Relaxed surfaces of AgCsN2H8Zn4F12 (Pm)

Miller indices refer to the conventional cell with roughly a = 5.8 Å, b = 8.3 Å, c = 5.8 Å, beta = 90.1°. A slab's termination, or an adsorbate's site, needn't be the most stable one. Unless it was free, the lattice is the bulk crystal's, which may come from another functional.

A (010) slab (2 Ag, 2 Cs, 24 F, 16 H, 4 N and 8 Zn atoms), relaxed in r2SCAN with the first 21 atoms held:
56
Lattice="5.7821 0 0 -0.0315 5.7869 0 0 0 31.5852" pbc="T T F"
N 1.461 0.034 13.141
F 4.351 0.061 13.141
H 1.638 1.043 13.141
F 1.537 2.859 13.141
Ag 4.341 2.899 13.141
H 0.42 5.665 13.141
H 1.854 5.386 13.964
F 5.758 1.494 15.102
F 5.668 4.292 15.066
F 2.831 4.407 15.106
Zn 4.35 0.035 15.153
F 2.979 1.588 15.171
Zn 1.4 2.93 15.153
H 3.9 2.518 16.414
Cs 1.416 0.04 17.253
H 5.324 2.794 17.253
F 1.356 2.93 17.253
N 4.311 2.94 17.253
H 4.143 3.95 17.253
F 4.281 5.756 17.253
H 3.9 2.518 18.093
H 3.929 2.543 8.319
Cs 1.431 0.033 8.828
H 5.41 2.836 9.096
F 1.306 2.919 9.115
N 4.381 2.991 9.106
H 4.218 4.02 9.103
F 4.288 5.687 9.12
H 3.976 2.575 9.964
Zn 4.354 0.02 11.134
F 0.08 1.371 11.116
F 3.052 1.647 11.096
Zn 1.399 2.915 11.133
F 2.735 4.482 11.12
F 5.597 4.204 11.274
H 1.848 5.388 12.311
Zn 4.348 0.04 19.337
F 2.974 1.587 19.334
Zn 1.396 2.935 19.339
F 5.765 1.491 19.41
F 5.674 4.302 19.448
F 2.83 4.412 19.428
H 1.948 5.281 20.719
H 1.655 1.018 21.336
H 0.433 5.649 21.328
N 1.468 0.019 21.436
F 4.359 0.063 21.353
F 1.551 2.859 21.352
Ag 4.334 2.894 21.537
H 1.736 5.491 22.362
Zn 4.337 0.043 23.315
Zn 1.421 2.906 23.314
F 5.677 4.277 23.346
F 2.951 1.553 23.434
F 0 1.459 23.451
F 2.821 4.423 23.47
